Relaxed surfaces of CsSb4Ta14W20 (P4/mmm)

Miller indices refer to the conventional cell with roughly a = 4.6 Å, c = 35.8 Å. A slab's termination, or an adsorbate's site, needn't be the most stable one. Unless it was free, the lattice is the bulk crystal's, which may come from another functional.

A (001) slab (2 Cs, 8 Sb, 28 Ta and 40 W atoms), relaxed in r2SCAN:
78
Lattice="6.4444 0 0 0 6.4444 0 0 0 52.2917" pbc="T T F"
Cs 0 0 8.539
Sb 1.623 1.623 11.449
Sb 4.821 1.623 11.449
Sb 1.623 4.821 11.449
Sb 4.821 4.821 11.449
Ta 0 0 13.327
Ta 3.222 0 13.333
Ta 0 3.222 13.333
Ta 3.222 3.222 13.33
Ta 1.611 1.611 14.991
Ta 4.834 1.611 14.991
Ta 1.611 4.834 14.991
Ta 4.834 4.834 14.991
W 0 0 16.615
W 3.222 0 16.614
W 0 3.222 16.614
W 3.222 3.222 16.614
W 1.611 1.611 18.155
W 4.833 1.611 18.155
W 1.611 4.833 18.155
W 4.833 4.833 18.155
Ta 0 0 19.792
Ta 3.222 0 19.792
Ta 0 3.222 19.792
Ta 3.222 3.222 19.793
W 1.611 1.611 21.412
W 4.833 1.611 21.412
W 1.611 4.833 21.412
W 4.833 4.833 21.412
W 0 0 22.968
W 3.222 0 22.968
W 0 3.222 22.968
W 3.222 3.222 22.968
W 1.611 1.611 24.526
W 4.833 1.611 24.526
W 1.611 4.833 24.526
W 4.833 4.833 24.526
Ta 0 0 26.146
Ta 3.222 0 26.146
Ta 0 3.222 26.146
Ta 3.222 3.222 26.146
W 1.611 1.611 27.766
W 4.833 1.611 27.766
W 1.611 4.833 27.766
W 4.833 4.833 27.766
W 0 0 29.324
W 3.222 0 29.324
W 0 3.222 29.324
W 3.222 3.222 29.324
W 1.611 1.611 30.88
W 4.833 1.611 30.88
W 1.611 4.833 30.88
W 4.833 4.833 30.88
Ta 0 0 32.499
Ta 3.222 0 32.5
Ta 0 3.222 32.5
Ta 3.222 3.222 32.499
W 1.611 1.611 34.137
W 4.833 1.611 34.137
W 1.611 4.833 34.137
W 4.833 4.833 34.137
W 0 0 35.677
W 3.222 0 35.678
W 0 3.222 35.678
W 3.222 3.222 35.677
Ta 1.612 1.612 37.301
Ta 4.833 1.612 37.301
Ta 1.612 4.833 37.301
Ta 4.833 4.833 37.301
Ta 0 0 38.962
Ta 3.222 0 38.959
Ta 0 3.222 38.959
Ta 3.222 3.222 38.964
Sb 1.599 1.599 40.842
Sb 4.845 1.599 40.842
Sb 1.599 4.845 40.842
Sb 4.845 4.845 40.842
Cs 3.222 3.222 43.753

A (100) slab (3 Cs, 12 Sb, 42 Ta and 60 W atoms), relaxed in r2SCAN with the first 39 atoms held:
117
Lattice="4.5569 0 0 0 35.9117 0 0 0 27.7722" pbc="T T F"
Cs 0 0 12.747
Sb 2.278 3.252 12.747
Ta 0 5.136 12.747
Ta 2.278 6.801 12.747
W 0 8.423 12.747
W 2.278 9.964 12.747
Ta 0 11.601 12.747
W 2.278 13.22 12.747
W 0 14.775 12.747
W 2.278 16.333 12.747
Ta 0 17.956 12.747
W 2.278 19.578 12.747
W 0 21.136 12.747
W 2.278 22.692 12.747
Ta 0 24.311 12.747
W 2.278 25.948 12.747
W 0 27.488 12.747
Ta 2.278 29.111 12.747
Ta 0 30.776 12.747
Sb 2.278 32.66 12.747
Sb 0 3.252 15.025
Ta 2.278 5.141 15.025
Ta 0 6.801 15.025
W 2.278 8.423 15.025
W 0 9.964 15.025
Ta 2.278 11.601 15.025
W 0 13.22 15.025
W 2.278 14.775 15.025
W 0 16.333 15.025
Ta 2.278 17.956 15.025
W 0 19.578 15.025
W 2.278 21.136 15.025
W 0 22.692 15.025
Ta 2.278 24.311 15.025
W 0 25.948 15.025
W 2.278 27.489 15.025
Ta 0 29.111 15.025
Ta 2.278 30.771 15.025
Sb 0 32.66 15.025
Sb 2.278 4.371 7.054
Sb 2.278 31.54 7.054
Cs 0 0 7.89
Ta 0 5.509 8.044
Ta 0 30.403 8.044
Ta 2.278 7.087 8.099
Ta 2.278 28.825 8.099
Ta 0 11.682 8.217
Ta 0 17.956 8.219
Ta 0 24.229 8.217
W 0 8.596 8.297
W 2.278 10.094 8.302
W 2.278 13.29 8.292
W 0 14.81 8.343
W 2.278 16.333 8.288
W 2.278 19.578 8.288
W 0 21.101 8.343
W 2.278 22.622 8.292
W 2.278 25.818 8.302
W 0 27.315 8.297
Sb 0 3.494 10.152
Sb 0 32.417 10.152
Ta 2.278 5.196 10.261
Ta 2.278 30.715 10.261
Ta 0 6.845 10.444
Ta 0 29.066 10.444
W 2.278 8.483 10.478
W 0 10.018 10.496
Ta 2.278 11.642 10.49
W 0 13.238 10.486
W 2.278 14.795 10.496
W 0 16.353 10.482
Ta 2.278 17.956 10.477
W 0 19.559 10.482
W 2.278 21.117 10.496
W 0 22.674 10.486
Ta 2.278 24.269 10.49
W 0 25.894 10.496
W 2.278 27.429 10.478
Ta 2.278 6.856 17.334
W 0 8.495 17.292
W 2.278 10.028 17.275
Ta 0 11.651 17.28
W 2.278 13.243 17.285
W 0 14.799 17.276
W 2.278 16.356 17.29
Ta 0 17.956 17.295
W 2.278 19.556 17.29
W 0 21.113 17.276
W 2.278 22.668 17.285
Ta 0 24.261 17.28
W 2.278 25.883 17.275
W 0 27.417 17.292
Ta 2.278 29.056 17.334
Ta 0 5.219 17.515
Ta 0 30.693 17.515
Sb 2.278 3.551 17.645
Sb 2.278 32.361 17.645
Cs 0 0 17.855
W 2.278 14.817 19.43
W 2.278 21.095 19.43
W 2.278 8.625 19.478
W 0 10.119 19.471
W 0 13.3 19.482
W 0 16.337 19.486
W 0 19.575 19.486
W 0 22.612 19.482
W 0 25.793 19.471
W 2.278 27.286 19.478
Ta 2.278 11.698 19.557
Ta 2.278 17.956 19.555
Ta 2.278 24.213 19.557
Ta 0 7.129 19.674
Ta 0 28.783 19.674
Ta 2.278 5.553 19.756
Ta 2.278 30.359 19.756
Sb 0 4.466 20.772
Sb 0 31.446 20.772

A (101) slab (3 Cs, 12 Sb, 42 Ta and 60 W atoms), relaxed in r2SCAN with the first 57 atoms held:
117
Lattice="4.5569 0 0 0 36.1997 0 0 0 31.3835" pbc="T T F"
W 2.278 18.849 12.506
Sb 0 2.366 12.711
W 0 20.395 12.702
Ta 2.278 4.239 12.948
W 2.278 21.938 12.897
Ta 0 23.544 13.101
Ta 0 5.886 13.157
W 2.278 25.168 13.307
W 2.278 7.495 13.362
W 0 26.696 13.501
W 0 9.024 13.555
Ta 2.278 28.306 13.706
Ta 2.278 10.648 13.762
Ta 0 29.958 13.915
W 0 12.254 13.965
W 2.278 13.797 14.161
Sb 2.278 31.826 14.152
W 0 15.343 14.357
Ta 2.278 16.953 14.562
Cs 0 35.052 14.562
W 0 18.562 14.766
Sb 2.278 2.079 14.971
W 2.278 20.108 14.962
Ta 0 3.948 15.208
W 0 21.651 15.158
Ta 2.278 5.599 15.418
Ta 2.278 23.257 15.362
W 0 7.209 15.622
W 0 24.881 15.568
W 2.278 8.737 15.816
W 2.278 26.41 15.762
Ta 0 10.361 16.022
Ta 0 28.019 15.966
W 2.278 11.967 16.226
Ta 2.278 29.666 16.175
W 0 13.511 16.422
Sb 0 31.54 16.413
W 2.278 15.056 16.618
Ta 0 16.666 16.822
W 2.278 18.275 17.026
Sb 0 1.792 17.231
W 0 19.821 17.222
W 2.278 21.364 17.418
Ta 2.278 3.666 17.469
Ta 0 22.97 17.622
Ta 0 5.312 17.678
W 2.278 24.595 17.828
W 2.278 6.922 17.882
W 0 26.122 18.022
W 0 8.45 18.076
Ta 2.278 27.732 18.226
Ta 2.278 10.074 18.282
Ta 0 29.384 18.436
W 0 11.68 18.486
W 2.278 13.224 18.682
Sb 2.278 31.253 18.673
W 0 14.769 18.878
Sb 0 4.325 7.136
Ta 2.278 5.282 8.306
Cs 0 0.753 8.435
Ta 0 6.827 8.57
W 2.278 8.284 8.965
W 0 9.763 9.161
Ta 2.278 11.338 9.277
W 0 12.913 9.555
W 2.278 14.412 9.797
W 0 15.927 9.934
Ta 2.278 17.545 10.066
Sb 2.278 3.056 10.192
W 0 19.151 10.333
Ta 0 4.689 10.47
W 2.278 20.663 10.576
W 0 22.186 10.725
Ta 2.278 6.257 10.874
Ta 2.278 23.808 10.858
Sb 0 31.314 10.859
W 0 7.868 11.118
W 0 25.406 11.148
W 2.278 9.384 11.331
W 2.278 26.903 11.347
Ta 0 28.46 11.409
Ta 0 10.993 11.532
W 2.278 12.575 11.727
Ta 2.278 30.118 11.724
W 0 14.117 11.933
W 2.278 15.664 12.113
Ta 0 17.257 12.308
Ta 2.278 16.362 19.076
W 0 17.954 19.27
W 2.278 19.502 19.45
Ta 0 3.495 19.653
W 0 21.043 19.656
Cs 0 34.835 19.687
Ta 2.278 22.626 19.849
Ta 2.278 5.14 19.976
W 0 6.707 20.033
W 0 24.235 20.051
W 2.278 8.206 20.234
W 2.278 25.755 20.26
Sb 2.278 2.261 20.496
Ta 0 9.807 20.525
Ta 0 27.373 20.518
W 2.278 11.43 20.658
W 0 12.953 20.807
Ta 2.278 28.953 20.9
W 2.278 14.466 21.049
Sb 0 30.531 21.242
Ta 0 16.071 21.316
W 2.278 17.693 21.448
W 0 19.207 21.585
W 2.278 20.706 21.828
Ta 0 22.283 22.104
W 2.278 23.856 22.218
W 0 25.333 22.418
Ta 2.278 26.784 22.805
Ta 0 28.325 23.108
Sb 2.278 29.248 24.276

A (101) slab (5 Cs, 20 Sb, 70 Ta and 100 W atoms), relaxed in r2SCAN with the first 57 atoms held:
195
Lattice="4.5569 0 0 0 36.1997 0 0 0 40.4247" pbc="T T F"
W 2.278 18.275 17.026
Sb 0 1.792 17.231
W 0 19.821 17.222
W 2.278 21.364 17.418
Ta 2.278 3.666 17.469
Ta 0 22.97 17.622
Ta 0 5.312 17.678
W 2.278 24.595 17.828
W 2.278 6.922 17.882
W 0 26.122 18.022
W 0 8.45 18.076
Ta 2.278 27.732 18.226
Ta 2.278 10.074 18.282
Ta 0 29.384 18.436
W 0 11.68 18.486
W 2.278 13.224 18.682
Sb 2.278 31.253 18.673
W 0 14.769 18.878
Ta 2.278 16.379 19.082
Cs 0 34.479 19.082
W 0 17.989 19.286
Sb 2.278 1.505 19.492
W 2.278 19.534 19.483
Ta 0 3.374 19.729
W 0 21.078 19.678
Ta 2.278 5.026 19.938
Ta 2.278 22.684 19.882
W 0 6.635 20.143
W 0 24.308 20.088
W 2.278 8.163 20.336
W 2.278 25.836 20.282
Ta 0 9.788 20.543
Ta 0 27.446 20.486
W 2.278 11.393 20.746
Ta 2.278 29.092 20.695
W 0 12.937 20.942
Sb 0 30.966 20.933
W 2.278 14.483 21.138
Ta 0 16.092 21.343
W 2.278 17.702 21.547
W 0 19.247 21.743
Sb 0 1.218 21.752
W 2.278 20.791 21.939
Ta 2.278 3.092 21.99
Ta 0 22.397 22.143
Ta 0 4.739 22.199
W 2.278 24.021 22.349
W 2.278 6.348 22.403
W 0 25.549 22.542
W 0 7.877 22.597
Ta 2.278 27.159 22.747
Ta 2.278 9.501 22.803
W 0 11.107 23.007
Ta 0 28.81 22.956
W 2.278 12.65 23.202
Sb 2.278 30.679 23.193
W 0 14.196 23.399
Sb 0 4.704 6.784
Cs 0 1.142 7.826
Ta 2.278 5.572 8.027
Ta 0 7.058 8.424
W 2.278 8.458 8.909
W 0 9.901 9.172
Ta 2.278 11.439 9.319
W 0 12.969 9.618
Sb 2.278 3.275 9.791
W 2.278 14.445 9.867
W 0 15.944 9.994
Ta 2.278 17.535 10.12
Ta 0 4.856 10.194
Sb 0 30.9 10.273
W 0 19.111 10.387
W 2.278 20.601 10.633
Ta 2.278 6.379 10.699
W 0 22.101 10.764
Ta 2.278 23.676 10.876
W 0 7.952 11.064
W 0 25.216 11.137
Ta 0 28.175 11.19
Ta 2.278 29.719 11.201
W 2.278 9.446 11.347
W 2.278 26.688 11.272
Ta 0 11.038 11.591
W 2.278 12.603 11.802
W 0 14.135 12.013
W 2.278 15.671 12.186
Sb 0 2.711 12.366
Ta 0 17.246 12.373
Ta 2.278 4.315 12.648
W 2.278 18.82 12.572
W 0 20.355 12.779
Ta 0 5.891 13.001
W 2.278 21.894 12.96
Ta 0 23.47 13.157
W 2.278 7.504 13.314
W 2.278 25.077 13.342
W 0 26.599 13.476
Ta 0 29.849 13.492
Sb 2.278 31.474 13.487
W 0 9.025 13.573
Ta 2.278 28.225 13.556
Ta 2.278 10.656 13.821
W 0 12.262 14.037
Cs 0 35.073 14.138
W 2.278 13.805 14.246
W 0 15.352 14.428
Ta 2.278 16.95 14.623
Sb 2.278 2.241 14.836
W 0 18.55 14.817
W 2.278 20.096 15.016
Ta 0 3.963 15.104
W 0 21.64 15.2
Ta 2.278 5.557 15.335
Ta 2.278 23.249 15.402
W 0 7.178 15.586
W 0 24.888 15.592
W 2.278 8.703 15.812
W 2.278 26.427 15.754
Ta 0 28.074 15.9
Ta 0 10.34 16.043
Ta 2.278 29.697 16.005
Sb 0 31.319 16.162
W 2.278 11.96 16.256
W 0 13.507 16.458
W 2.278 15.057 16.652
Ta 0 16.666 16.853
Ta 2.278 15.805 23.572
W 0 17.413 23.772
W 2.278 18.964 23.966
Cs 0 33.979 24.031
Sb 2.278 1.148 24.247
W 0 20.511 24.168
Ta 0 2.782 24.416
Ta 2.278 22.131 24.383
Ta 2.278 4.403 24.526
W 0 23.771 24.615
W 0 6.049 24.67
W 2.278 7.586 24.833
W 2.278 25.294 24.845
Ta 0 9.224 25.023
Ta 0 26.918 25.098
W 2.278 10.831 25.225
Ta 2.278 28.501 25.334
W 0 12.374 25.41
W 2.278 13.92 25.608
Sb 0 30.178 25.602
Ta 0 15.519 25.801
W 2.278 17.118 25.996
W 0 18.665 26.178
W 2.278 20.208 26.387
Ta 0 21.815 26.606
Sb 0 1 26.886
Ta 2.278 2.635 26.934
Ta 0 4.252 26.862
W 2.278 23.446 26.856
W 2.278 5.875 26.95
W 0 7.395 27.082
W 0 24.965 27.124
Ta 2.278 9.001 27.269
Ta 2.278 26.571 27.439
W 0 10.575 27.466
W 2.278 12.114 27.647
Ta 0 28.142 27.807
W 0 13.648 27.853
Ta 2.278 15.223 28.052
Sb 2.278 29.684 28.08
W 0 16.796 28.237
W 2.278 18.333 28.41
W 0 19.862 28.621
Ta 2.278 21.428 28.834
W 0 23.017 29.084
Ta 0 2.764 29.2
Ta 2.278 4.291 29.24
W 0 5.78 29.151
W 2.278 7.252 29.29
W 2.278 24.514 29.369
Ta 0 8.793 29.55
W 2.278 10.367 29.662
Cs 0 34.701 29.743
W 0 11.867 29.793
Ta 0 26.083 29.756
W 2.278 13.358 30.04
Sb 2.278 1.559 30.155
Ta 0 14.93 30.305
Ta 2.278 27.616 30.263
W 2.278 16.523 30.43
W 0 18.018 30.557
Sb 0 29.11 30.729
W 2.278 19.492 30.807
Ta 0 21.02 31.106
W 2.278 22.555 31.255
W 0 23.993 31.528
Ta 2.278 25.387 32.016
Ta 0 26.856 32.467
Sb 2.278 27.706 33.693

A (201) slab (5 Cs, 20 Sb, 70 Ta and 100 W atoms), relaxed in r2SCAN with the first 72 atoms held:
195
Lattice="4.5569 0 0 0 71.9679 0 0 0 27.5434" pbc="T T F"
W 0 19.395 11.704
W 2.278 55.379 11.704
W 2.278 20.95 11.802
W 0 56.934 11.802
W 0 22.502 11.901
W 2.278 58.486 11.901
Ta 2.278 24.118 12.003
Ta 0 60.102 12.003
W 0 25.752 12.107
W 2.278 61.736 12.107
W 2.278 27.29 12.204
W 0 63.273 12.204
Ta 0 28.909 12.307
Ta 2.278 64.892 12.307
Ta 2.278 30.565 12.412
Ta 0 66.554 12.413
Sb 0 32.45 12.532
Sb 2.278 68.434 12.532
Cs 0 71.679 12.738
Sb 2.278 2.957 12.944
Sb 0 38.941 12.944
Ta 0 4.837 13.063
Ta 2.278 40.826 13.063
Ta 2.278 6.498 13.168
Ta 0 42.482 13.168
W 0 8.118 13.271
W 2.278 44.101 13.271
W 2.278 9.655 13.369
W 0 45.639 13.369
Ta 0 11.289 13.472
Ta 2.278 47.273 13.472
W 2.278 12.904 13.575
W 0 48.888 13.575
W 0 14.457 13.673
W 2.278 50.441 13.673
W 2.278 16.012 13.772
W 0 51.996 13.772
Ta 0 17.631 13.875
Ta 2.278 53.615 13.875
W 2.278 19.25 13.977
W 0 55.234 13.977
W 0 20.805 14.076
W 2.278 56.789 14.076
W 2.278 22.358 14.175
W 0 58.342 14.175
Ta 0 23.974 14.277
Ta 2.278 59.958 14.277
W 2.278 25.608 14.381
W 0 61.592 14.381
W 0 27.145 14.478
W 2.278 63.129 14.478
Ta 2.278 28.764 14.581
Ta 0 64.748 14.581
Ta 0 30.426 14.686
Ta 2.278 66.405 14.686
Sb 2.278 32.306 14.806
Sb 0 68.29 14.806
Cs 0 35.551 15.012
Sb 0 2.813 15.218
Sb 2.278 38.797 15.218
Ta 2.278 4.698 15.337
Ta 0 40.677 15.337
Ta 0 6.354 15.442
Ta 2.278 42.338 15.442
W 2.278 7.973 15.545
W 0 43.958 15.545
W 0 9.511 15.642
W 2.278 45.495 15.642
Ta 2.278 11.145 15.746
Ta 0 47.129 15.746
W 0 12.76 15.849
W 2.278 48.744 15.849
Cs 0 1.632 7.178
Sb 2.278 4.612 7.19
Sb 0 40.555 7.256
Ta 0 5.635 8.347
Ta 2.278 41.577 8.345
Ta 2.278 7.156 8.535
Ta 0 43.127 8.543
W 0 8.624 8.84
W 2.278 44.601 8.839
W 2.278 10.12 8.938
W 0 46.094 8.943
Ta 0 11.699 8.959
Ta 2.278 47.676 8.959
W 2.278 13.283 9.136
W 0 49.266 9.136
W 0 14.798 9.283
W 2.278 16.323 9.321
Ta 0 17.943 9.349
Sb 2.278 31.771 9.294
W 2.278 50.78 9.283
W 0 52.305 9.321
Ta 2.278 53.925 9.348
Sb 0 67.728 9.296
W 2.278 19.561 9.515
W 0 55.542 9.514
W 0 21.088 9.663
W 2.278 22.621 9.716
Ta 0 24.241 9.745
W 2.278 57.07 9.662
W 0 58.6 9.714
Ta 2.278 60.221 9.742
Cs 0 35.13 9.817
W 2.278 25.858 9.936
W 0 61.835 9.936
W 0 27.37 10.042
Ta 2.278 28.932 10.001
W 2.278 63.345 10.04
Ta 0 64.903 10.005
Ta 0 30.572 10.2
Ta 2.278 66.563 10.201
Sb 2.278 39.45 10.347
Sb 0 3.48 10.373
Ta 2.278 5.115 10.549
Ta 0 41.077 10.57
Ta 0 6.714 10.865
Ta 2.278 42.69 10.862
W 2.278 8.348 11.016
W 0 44.326 11.017
W 0 9.871 11.132
W 2.278 45.852 11.131
Ta 2.278 11.491 11.23
Ta 0 47.473 11.23
W 0 13.084 11.327
W 2.278 49.065 11.327
W 2.278 14.635 11.433
W 0 50.618 11.433
W 0 16.19 11.518
W 2.278 52.174 11.517
Ta 2.278 17.793 11.609
Ta 0 53.776 11.609
W 2.278 14.312 15.924
W 0 50.298 15.924
W 0 15.868 16.031
W 2.278 51.854 16.031
Ta 2.278 17.47 16.137
Ta 0 53.456 16.137
W 0 19.071 16.23
W 2.278 55.058 16.23
W 2.278 20.626 16.314
W 0 56.613 16.315
W 0 22.176 16.421
W 2.278 58.165 16.422
Ta 2.278 23.767 16.518
Ta 0 59.757 16.52
W 0 25.387 16.618
W 2.278 61.378 16.619
W 2.278 26.914 16.731
W 0 62.904 16.732
Ta 0 28.547 16.897
Ta 2.278 64.54 16.887
Ta 2.278 30.149 17.178
Ta 0 66.153 17.178
Sb 0 31.703 17.432
Sb 2.278 67.778 17.403
Ta 0 4.692 17.549
Ta 2.278 40.665 17.545
Ta 2.278 6.331 17.749
W 0 7.893 17.707
Ta 0 42.337 17.744
W 2.278 43.892 17.709
W 2.278 9.406 17.811
W 0 45.401 17.814
Cs 0 0.151 17.952
Ta 0 11.025 18.006
W 2.278 12.648 18.027
Ta 2.278 47.015 18.007
W 0 48.635 18.029
W 0 14.179 18.075
W 2.278 50.165 18.075
W 2.278 15.703 18.223
W 0 51.688 18.222
Ta 0 17.315 18.396
W 2.278 18.936 18.426
Ta 2.278 53.304 18.395
W 0 54.924 18.426
Sb 2.278 3.493 18.455
W 0 20.459 18.465
Sb 0 39.52 18.453
W 2.278 56.45 18.466
W 2.278 21.972 18.612
W 0 57.963 18.613
Ta 0 23.56 18.789
W 2.278 25.138 18.806
Ta 2.278 59.553 18.791
W 0 61.135 18.806
W 0 26.628 18.915
W 2.278 62.629 18.91
Ta 2.278 28.093 19.213
Ta 0 64.103 19.206
Ta 0 29.625 19.446
Ta 2.278 65.652 19.406
Sb 0 66.673 20.495
Sb 2.278 30.625 20.555

A (201) slab (5 Cs, 20 Sb, 70 Ta and 100 W atoms), relaxed in r2SCAN with the first 72 atoms held:
195
Lattice="4.5569 0 0 0 71.9679 0 0 0 27.7493" pbc="T T F"
Ta 0 23.974 11.797
Ta 2.278 59.958 11.797
W 2.278 25.608 11.901
W 0 61.592 11.901
W 0 27.145 11.998
W 2.278 63.129 11.999
Ta 2.278 28.764 12.101
Ta 0 64.748 12.101
Ta 0 30.426 12.207
Ta 2.278 66.405 12.206
Sb 2.278 32.306 12.326
Sb 0 68.29 12.326
Cs 0 35.551 12.532
Sb 0 2.813 12.738
Sb 2.278 38.797 12.738
Ta 2.278 4.698 12.857
Ta 0 40.677 12.857
Ta 0 6.354 12.962
Ta 2.278 42.338 12.962
W 2.278 7.973 13.065
W 0 43.958 13.065
W 0 9.511 13.163
W 2.278 45.495 13.163
Ta 2.278 11.145 13.266
Ta 0 47.129 13.266
W 0 12.76 13.369
W 2.278 48.744 13.369
W 2.278 14.313 13.467
W 0 50.297 13.467
W 0 15.868 13.566
W 2.278 51.852 13.566
Ta 2.278 17.487 13.669
Ta 0 53.471 13.669
W 0 19.106 13.771
W 2.278 55.09 13.771
W 2.278 20.661 13.87
W 0 56.645 13.87
W 0 22.214 13.969
W 2.278 58.198 13.969
Ta 2.278 23.83 14.071
Ta 0 59.813 14.071
W 0 25.463 14.175
W 2.278 61.447 14.175
W 2.278 27.001 14.272
W 0 62.984 14.272
Ta 0 28.62 14.375
Ta 2.278 64.604 14.375
Ta 2.278 30.277 14.48
Ta 0 66.265 14.481
Sb 0 32.161 14.6
Sb 2.278 68.145 14.6
Cs 0 71.391 14.806
Sb 2.278 2.668 15.012
Sb 0 38.652 15.012
Ta 0 4.548 15.131
Ta 2.278 40.537 15.131
Ta 2.278 6.21 15.236
Ta 0 42.194 15.236
W 0 7.829 15.339
W 2.278 43.813 15.339
W 2.278 9.366 15.437
W 0 45.35 15.437
Ta 0 11 15.54
Ta 2.278 46.984 15.54
W 2.278 12.616 15.643
W 0 48.6 15.643
W 0 14.169 15.741
W 2.278 50.153 15.741
W 2.278 15.724 15.84
W 0 51.708 15.84
Ta 0 17.343 15.943
Ta 2.278 53.327 15.943
Sb 0 4.432 7.047
Ta 2.278 5.457 8.13
Ta 0 41.586 8.154
Ta 0 7.005 8.332
Ta 2.278 43.016 8.377
W 2.278 8.477 8.633
W 0 44.491 8.619
W 0 9.969 8.735
Ta 2.278 11.55 8.749
W 2.278 45.984 8.712
Ta 0 47.557 8.754
W 0 13.138 8.933
W 2.278 49.129 8.926
W 2.278 14.653 9.08
W 0 16.18 9.121
Sb 0 31.584 9.091
W 0 50.647 9.077
W 2.278 52.17 9.118
Sb 2.278 67.612 9.089
Ta 2.278 17.805 9.151
Ta 0 53.79 9.152
W 0 19.421 9.325
W 2.278 55.406 9.325
W 2.278 20.943 9.477
W 0 22.47 9.52
Ta 2.278 24.089 9.54
W 0 56.928 9.479
W 2.278 58.46 9.521
Ta 0 60.077 9.54
Cs 0 70.954 9.595
W 0 25.703 9.73
W 2.278 61.698 9.732
W 2.278 27.212 9.834
Ta 0 28.767 9.8
W 0 63.211 9.836
Ta 2.278 64.772 9.795
Ta 2.278 30.437 9.998
Ta 0 66.411 9.994
Sb 2.278 3.334 10.128
Sb 0 39.474 10.083
Ta 0 4.95 10.366
Ta 2.278 41 10.36
Ta 2.278 6.564 10.653
Ta 0 42.582 10.66
W 0 8.198 10.81
W 2.278 44.189 10.798
W 2.278 9.726 10.926
W 0 45.726 10.915
Ta 0 11.348 11.021
Ta 2.278 47.335 11.019
W 2.278 12.939 11.121
W 0 48.93 11.123
W 0 14.491 11.229
W 2.278 50.479 11.227
W 2.278 16.045 11.314
W 0 52.033 11.315
Ta 0 17.648 11.407
Ta 2.278 53.635 11.408
W 2.278 19.251 11.516
W 0 55.237 11.516
W 0 20.808 11.624
W 2.278 56.794 11.624
W 2.278 22.369 11.712
W 0 58.354 11.712
W 2.278 18.935 16.028
W 0 54.917 16.028
W 0 20.49 16.112
W 2.278 56.472 16.112
W 2.278 22.04 16.217
W 0 58.022 16.216
Ta 0 23.632 16.314
Ta 2.278 59.614 16.314
W 2.278 25.253 16.413
W 0 61.234 16.412
W 0 26.779 16.526
W 2.278 62.757 16.528
Ta 2.278 28.415 16.681
Ta 0 64.39 16.679
Ta 0 30.028 16.972
Ta 2.278 65.988 16.994
Sb 2.278 31.656 17.195
Sb 0 67.624 17.17
Ta 0 40.529 17.34
Ta 2.278 4.464 17.37
W 2.278 7.824 17.538
Ta 2.278 42.169 17.544
W 0 43.733 17.502
Ta 0 6.189 17.644
W 0 9.294 17.619
W 2.278 45.244 17.609
Cs 0 35.99 17.745
Ta 2.278 10.898 17.792
W 0 12.521 17.828
Ta 0 46.86 17.801
W 2.278 48.485 17.829
W 2.278 14.044 17.881
W 0 50.017 17.879
Sb 0 3.165 17.992
W 0 15.569 18.032
W 2.278 51.545 18.027
Ta 2.278 17.184 18.197
W 0 18.806 18.229
Ta 0 53.163 18.196
W 2.278 54.786 18.228
W 2.278 20.329 18.262
Sb 2.278 39.332 18.25
W 0 56.311 18.263
W 0 21.843 18.41
W 2.278 57.826 18.409
Ta 2.278 23.432 18.586
W 0 25.013 18.601
Ta 0 59.409 18.585
W 2.278 60.986 18.607
W 2.278 26.505 18.704
W 0 62.482 18.704
Ta 0 27.98 19
Ta 2.278 63.95 19.009
Ta 2.278 29.53 19.198
Ta 0 65.471 19.197
Sb 2.278 6.122 19.637
Sb 0 30.556 20.282
Sb 2.278 66.494 20.353
Cs 0 69.478 20.364

A (101) slab (3 Cs, 12 Sb, 42 Ta and 60 W atoms), relaxed in r2SCAN with the first 41 atoms held:
117
Lattice="4.5569 0 0 0 36.1997 0 0 0 29.7377" pbc="T T F"
W 2.278 15.63 12.506
Ta 0 17.239 12.711
W 2.278 18.849 12.915
Sb 0 2.366 13.12
W 0 20.395 13.111
W 2.278 21.938 13.307
Ta 2.278 4.239 13.358
Ta 0 23.544 13.511
Ta 0 5.886 13.567
W 2.278 25.168 13.717
W 2.278 7.495 13.771
W 0 26.696 13.911
W 0 9.024 13.965
Ta 2.278 28.306 14.115
Ta 2.278 10.648 14.171
Ta 0 29.958 14.324
W 0 12.254 14.375
W 2.278 13.797 14.571
Sb 2.278 31.826 14.562
W 0 15.343 14.767
Ta 2.278 16.953 14.971
Cs 0 35.052 14.971
W 0 18.562 15.175
Sb 2.278 2.079 15.38
W 2.278 20.108 15.371
Ta 0 3.948 15.617
W 0 21.651 15.567
Ta 2.278 5.599 15.827
Ta 2.278 23.257 15.771
W 0 7.209 16.031
W 0 24.881 15.977
W 2.278 8.737 16.225
W 2.278 26.41 16.171
Ta 0 10.361 16.431
Ta 0 28.019 16.375
W 2.278 11.967 16.635
Ta 2.278 29.666 16.584
W 0 13.511 16.831
Sb 0 31.54 16.822
W 2.278 15.056 17.027
Ta 0 16.666 17.231
Sb 0 4.252 7.593
Ta 0 17.941 8.393
W 2.278 19.502 8.545
Ta 2.278 5.226 8.721
Sb 2.278 31.395 8.715
W 0 20.963 8.771
W 2.278 22.483 8.887
Ta 0 6.778 8.998
Ta 0 24.062 9.012
W 2.278 25.604 9.291
W 2.278 8.243 9.376
W 0 27.086 9.467
Ta 2.278 28.6 9.461
W 0 9.72 9.573
Ta 0 30.161 9.576
Ta 2.278 11.289 9.681
Cs 0 36.149 9.823
W 0 12.867 9.96
W 2.278 14.355 10.176
W 0 15.865 10.287
Ta 2.278 17.454 10.372
Sb 2.278 2.983 10.57
W 0 19.104 10.686
Ta 0 4.629 10.898
W 2.278 20.654 10.886
W 0 22.213 11.071
Ta 2.278 6.227 11.286
Ta 2.278 23.791 11.275
W 0 7.844 11.53
W 0 25.403 11.48
W 2.278 9.361 11.74
W 2.278 26.927 11.651
Ta 0 28.558 11.82
Ta 2.278 30.197 11.849
Ta 0 10.97 11.94
Sb 0 31.862 11.929
W 2.278 12.551 12.134
W 0 14.093 12.338
W 2.278 18.264 17.421
W 0 19.808 17.599
W 2.278 21.354 17.805
Sb 0 2.101 18.034
Ta 0 22.934 18.001
Ta 2.278 3.723 18.097
Ta 0 5.349 18.133
W 2.278 24.539 18.202
W 2.278 6.979 18.288
W 0 26.057 18.415
W 0 8.51 18.465
Ta 2.278 10.117 18.664
Ta 2.278 27.666 18.658
W 0 11.708 18.87
W 2.278 13.258 19.045
Ta 0 29.244 19.051
W 0 14.847 19.342
Sb 2.278 30.885 19.336
Ta 2.278 16.441 19.478
W 0 18.039 19.622
W 2.278 19.545 19.74
W 0 21.042 19.976
Ta 2.278 22.602 20.259
Ta 0 3.764 20.402
W 0 24.178 20.371
Ta 2.278 5.324 20.49
W 0 6.824 20.48
W 2.278 8.301 20.648
W 2.278 25.656 20.568
Ta 0 9.833 20.936
W 2.278 11.427 21.031
Ta 0 27.117 20.96
Cs 0 33.337 20.993
W 0 12.914 21.146
Ta 2.278 28.665 21.221
Sb 2.278 2.555 21.285
W 2.278 14.329 21.297
Sb 0 29.642 22.368
